Relaxed surfaces of Al5Si (Cmmm)

Miller indices refer to the conventional cell with roughly a = 4.0 Å, b = 12.1 Å, c = 4.0 Å. A slab's termination, or an adsorbate's site, needn't be the most stable one. Unless it was free, the lattice is the bulk crystal's, which may come from another functional.

A (131) slab with Cl added as an adsorbate (40 Al, 1 Cl and 8 Si atoms), relaxed in RPBE with the first 24 atoms held:
49
Lattice="4.2531 7.4003 0 -7.1543 7.4003 0 0 0 20.9153" pbc="T T F"
Al -1.442 4.103 5.663
Al 1.387 4.079 5.681
Al -5.741 6.573 5.655
Al -2.897 6.57 5.691
Al -0.037 6.573 5.655
Al 2.806 6.57 5.691
Al -4.33 9.005 5.724
Al 1.374 9.005 5.724
Al -2.893 11.503 5.663
Al -0.064 11.479 5.681
Si -0.068 1.57 5.833
Si -1.519 8.971 5.833
Al -1.446 2.457 8.039
Al -1.451 7.377 8.044
Al -2.897 9.857 8.039
Al -2.902 14.777 8.044
Al -2.869 4.945 8.05
Al -0.007 4.948 8.054
Al 2.835 4.945 8.05
Si -4.309 7.365 8.089
Si 1.395 7.365 8.089
Al -5.727 9.857 8.056
Al -0.024 9.857 8.056
Al -1.458 12.348 8.054
Si -1.399 5.7 10.319
Al -0.001 8.14 10.345
Al -5.715 8.154 10.338
Al -1.432 10.628 10.339
Al -4.277 10.687 10.337
Si -2.846 13.12 10.311
Al -2.823 3.247 10.352
Al 0.018 3.246 10.353
Al 1.433 5.727 10.384
Al -2.87 8.138 10.354
Al 2.835 8.164 10.367
Al -4.286 5.744 10.508
Si 0.076 11.342 12.542
Si 1.519 4.148 12.588
Al -4.29 9.157 12.649
Al -2.753 11.557 12.646
Al 0.032 1.623 12.738
Al -1.367 4.094 12.676
Al 2.901 6.517 12.737
Al -1.441 8.98 12.708
Al 0.004 6.521 12.779
Al 1.421 8.971 12.751
Al -2.805 6.466 12.874
Al -5.694 6.581 12.942
Cl -4.223 6.548 14.916

A (131) slab with Cl added as an adsorbate (40 Al, 1 Cl and 8 Si atoms), relaxed in RPBE with the first 24 atoms held:
49
Lattice="4.2531 7.4003 0 -7.1543 7.4003 0 0 0 20.9153" pbc="T T F"
Al -1.442 4.103 5.663
Al 1.387 4.079 5.681
Al -5.741 6.573 5.655
Al -2.897 6.57 5.691
Al -0.037 6.573 5.655
Al 2.806 6.57 5.691
Al -4.33 9.005 5.724
Al 1.374 9.005 5.724
Al -2.893 11.503 5.663
Al -0.064 11.479 5.681
Si -0.068 1.57 5.833
Si -1.519 8.971 5.833
Al -1.446 2.457 8.039
Al -1.451 7.377 8.044
Al -2.897 9.857 8.039
Al -2.902 14.777 8.044
Al -2.869 4.945 8.05
Al -0.007 4.948 8.054
Al 2.835 4.945 8.05
Si -4.309 7.365 8.089
Si 1.395 7.365 8.089
Al -5.727 9.857 8.056
Al -0.024 9.857 8.056
Al -1.458 12.348 8.054
Al 0.013 3.264 10.348
Si -1.357 5.697 10.323
Al -5.694 8.185 10.342
Al -0.006 8.164 10.348
Al -1.435 10.669 10.34
Si -2.852 13.113 10.32
Al -2.831 3.266 10.364
Al -4.26 5.74 10.379
Al 1.456 5.729 10.387
Al -2.889 8.206 10.365
Al 2.833 8.189 10.362
Al -4.284 10.636 10.391
Si 1.538 4.096 12.575
Si 0.085 11.514 12.576
Al 0.039 1.651 12.699
Al -1.377 4.129 12.701
Al 2.881 6.542 12.718
Al -5.676 6.578 12.728
Al -2.828 6.561 12.69
Al -1.42 9.055 12.702
Al -2.793 11.549 12.666
Al 0.019 6.537 12.769
Al 1.415 9.033 12.772
Al -4.286 9.077 13.285
Cl -4.247 9.168 15.476

A (131) slab (40 Al and 8 Si atoms), relaxed in RPBE with the first 24 atoms held:
48
Lattice="4.2531 7.4003 0 -7.1543 7.4003 0 0 0 20.9153" pbc="T T F"
Al -1.442 4.103 5.663
Al 1.387 4.079 5.681
Al -5.741 6.573 5.655
Al -2.897 6.57 5.691
Al -0.037 6.573 5.655
Al 2.806 6.57 5.691
Al -4.33 9.005 5.724
Al 1.374 9.005 5.724
Al -2.893 11.503 5.663
Al -0.064 11.479 5.681
Si -0.068 1.57 5.833
Si -1.519 8.971 5.833
Al -1.446 2.457 8.039
Al -1.451 7.377 8.044
Al -2.897 9.857 8.039
Al -2.902 14.777 8.044
Al -2.869 4.945 8.05
Al -0.007 4.948 8.054
Al 2.835 4.945 8.05
Si -4.309 7.365 8.089
Si 1.395 7.365 8.089
Al -5.727 9.857 8.056
Al -0.024 9.857 8.056
Al -1.458 12.348 8.054
Si -1.392 5.71 10.335
Al -5.711 8.17 10.347
Al -0.008 8.171 10.346
Si -2.84 13.109 10.335
Al -2.834 3.268 10.367
Al 0.01 3.259 10.352
Al -4.267 5.733 10.388
Al 1.435 5.732 10.384
Al -2.867 8.185 10.358
Al 2.836 8.185 10.358
Al -4.283 10.669 10.367
Al -1.441 10.658 10.353
Si 1.505 4.109 12.589
Si 0.055 11.5 12.589
Al 0.035 1.637 12.738
Al -1.373 4.119 12.694
Al -2.821 6.533 12.72
Al 2.884 6.531 12.715
Al -1.417 9.036 12.738
Al -2.821 11.517 12.699
Al -5.688 6.536 12.768
Al 0.013 6.539 12.762
Al -4.286 9.033 12.764
Al 1.419 9.031 12.766

A (131) slab (25 Al and 5 Si atoms), relaxed in r2SCAN:
30
Lattice="5.6197 0 0 -1.4214 7.2439 0 0 0 23.0738" pbc="T T F"
Al 2.815 1.575 6.925
Al 1.401 3.978 6.899
Al 4.219 3.995 6.889
Al 0.001 6.422 6.919
Al 2.793 6.424 6.926
Si -0.003 1.538 7.042
Al 1.412 2.385 9.229
Al 4.209 2.388 9.238
Al 0.002 4.804 9.236
Al 2.803 4.807 9.225
Al 4.203 7.206 9.241
Si 1.407 7.181 9.256
Al 1.405 0.772 11.526
Al 4.222 0.776 11.532
Al -0.002 3.198 11.542
Al 2.816 3.202 11.547
Al 1.399 5.609 11.537
Si 4.209 5.609 11.537
Al 0.011 1.586 13.836
Al 2.808 1.589 13.845
Si 1.392 4.037 13.818
Al 4.215 4.012 13.832
Al -0.004 6.412 13.849
Al 2.797 6.414 13.838
Si 4.223 2.436 16.032
Al 1.406 2.399 16.149
Al 0.006 4.794 16.148
Al 2.798 4.796 16.155
Al 1.398 7.241 16.175
Al 4.2 7.223 16.185

A (010) slab (15 Al and 3 Si atoms), relaxed in r2SCAN with the first 6 atoms held:
18
Lattice="3.966 0 0 0 3.9814 0 0 0 29.6418" pbc="T T F"
Al 1.983 0 12.852
Si 0 1.991 12.852
Al 0 0 14.804
Al 1.983 1.991 14.808
Al 1.983 0 16.79
Al 0 1.991 16.787
Al 0 0 6.866
Si 1.983 1.991 7.045
Al 1.983 0 8.917
Al 0 1.991 8.918
Al 0 0 10.877
Al 1.983 1.991 10.925
Al 0 0 18.733
Si 1.983 1.991 18.732
Al 1.983 0 20.691
Al 0 1.991 20.689
Al 0 0 22.699
Al 1.983 1.991 22.706

A (001) slab (20 Al and 4 Si atoms), relaxed in r2SCAN with the first 12 atoms held:
24
Lattice="3.966 0 0 -1.983 5.8916 0 0 0 27.8551" pbc="T T F"
Si 1.983 0 10.941
Al 0 1.957 10.941
Al 1.983 3.935 10.941
Al 0 0 12.932
Al 1.983 1.953 12.932
Al 0 3.939 12.932
Si 1.983 0 14.923
Al 0 1.957 14.923
Al 1.983 3.935 14.923
Al 0 0 16.914
Al 1.983 1.953 16.914
Al 0 3.939 16.914
Al 0 1.936 6.892
Al 1.983 3.956 6.892
Si 1.983 0 7.097
Al 1.981 1.976 8.949
Al 0.002 3.915 8.949
Al 0 0 8.983
Si 1.983 0 18.844
Al 0.002 1.967 18.908
Al 1.981 3.924 18.908
Al 0 0 20.881
Al 1.984 1.952 20.916
Al -0.001 3.94 20.916
